Relaxed surfaces of HfZrO4 (P21/c)

Miller indices refer to the conventional cell with roughly a = 5.9 Å, b = 4.9 Å, c = 5.9 Å, beta = 112.6°. A slab's termination, or an adsorbate's site, needn't be the most stable one. Unless it was free, the lattice is the bulk crystal's, which may come from another functional.

A (11-1) slab with OH added as an adsorbate (HHf6O25Zr6, net moment 1 μB), relaxed in r2SCAN with the first 22 atoms held:
38
Lattice="6.4782 0 0 3.2385 6.8625 0 0 0 24.5423" pbc="T T F"
O 6.49 0.028 6.299
O 6.463 6.842 6.304
Zr 4.86 0.009 7.401
O 4.844 2.187 7.42
O 8.114 4.695 7.423
Hf 1.615 0.01 7.461
O 1.63 2.16 7.464
O 4.838 4.721 7.484
Hf 3.235 3.434 7.717
Zr 6.478 3.446 7.69
O 0.012 0.01 8.957
O 3.226 0.012 8.955
O 3.224 3.42 9.679
O 6.493 3.442 9.676
Hf 0 0 11.021
Zr 3.239 0 11.021
O 1.603 1.385 11.031
O 4.875 1.381 11.018
Hf 1.619 3.431 11.021
Zr 4.858 3.431 11.021
O 4.842 5.481 11.024
O 8.114 5.478 11.011
O 3.225 3.388 12.308
O 6.487 3.45 12.329
O 3.247 0.019 13.138
O 6.469 0.011 13.083
Zr 3.234 3.382 14.281
O 4.793 4.728 14.434
O 8.153 4.742 14.42
O 1.62 2.117 14.521
O 4.855 2.104 14.492
Hf 8.166 6.851 14.494
Hf 6.475 3.465 14.597
Zr 4.761 6.851 14.553
O 6.492 6.79 15.673
O 9.692 6.839 15.743
O 6.476 3.589 16.517
H 6.48 4.097 17.323

A (11-1) slab with OH added as an adsorbate (HHf6O25Zr6, net moment 1 μB), relaxed in r2SCAN with the first 22 atoms held:
38
Lattice="6.4782 0 0 3.2385 6.8625 0 0 0 24.5423" pbc="T T F"
O 6.49 0.028 6.299
O 6.463 6.842 6.304
Zr 4.86 0.009 7.401
O 4.844 2.187 7.42
O 8.114 4.695 7.423
Hf 1.615 0.01 7.461
O 1.63 2.16 7.464
O 4.838 4.721 7.484
Hf 3.235 3.434 7.717
Zr 6.478 3.446 7.69
O 0.012 0.01 8.957
O 3.226 0.012 8.955
O 3.224 3.42 9.679
O 6.493 3.442 9.676
Hf 0 0 11.021
Zr 3.239 0 11.021
O 1.603 1.385 11.031
O 4.875 1.381 11.018
Hf 1.619 3.431 11.021
Zr 4.858 3.431 11.021
O 4.842 5.481 11.024
O 8.114 5.478 11.011
O 6.493 3.38 12.347
O 3.228 3.448 12.362
O 6.47 0.01 13.097
O 6.493 6.858 13.123
Hf 6.482 3.349 14.292
O 4.982 4.707 14.518
O 7.974 4.723 14.512
Zr 4.796 6.816 14.516
Hf 8.146 6.819 14.472
O 1.61 2.08 14.614
O 4.869 2.065 14.595
Zr 3.239 3.44 14.663
O 3.23 6.699 15.686
O 6.507 6.795 15.871
O 3.236 3.639 16.58
H 3.227 4.33 17.243

A (11-1) slab with OH added as an adsorbate (HHf6O25Zr6, net moment 1 μB), relaxed in r2SCAN with the first 22 atoms held:
38
Lattice="6.4782 0 0 3.2385 6.8625 0 0 0 24.5423" pbc="T T F"
O 6.49 0.028 6.299
O 6.463 6.842 6.304
Zr 4.86 0.009 7.401
O 4.844 2.187 7.42
O 8.114 4.695 7.423
Hf 1.615 0.01 7.461
O 1.63 2.16 7.464
O 4.838 4.721 7.484
Hf 3.235 3.434 7.717
Zr 6.478 3.446 7.69
O 0.012 0.01 8.957
O 3.226 0.012 8.955
O 3.224 3.42 9.679
O 6.493 3.442 9.676
Hf 0 0 11.021
Zr 3.239 0 11.021
O 1.603 1.385 11.031
O 4.875 1.381 11.018
Hf 1.619 3.431 11.021
Zr 4.858 3.431 11.021
O 4.842 5.481 11.024
O 8.114 5.478 11.011
O 3.214 3.367 12.317
O 6.521 3.601 12.313
O 9.663 6.765 13.116
O 6.436 6.858 13.186
O 5.106 2.119 13.965
Hf 6.521 3.626 14.278
Zr 3.245 3.236 14.373
O 1.45 2.135 14.545
O 8.196 4.729 14.53
Zr 4.669 6.82 14.525
Hf 4.808 0.113 14.616
O 4.768 4.649 14.578
O 3.991 1.851 15.7
O 6.415 0.037 15.772
O 6.386 6.318 15.854
H 6.399 6.694 16.739
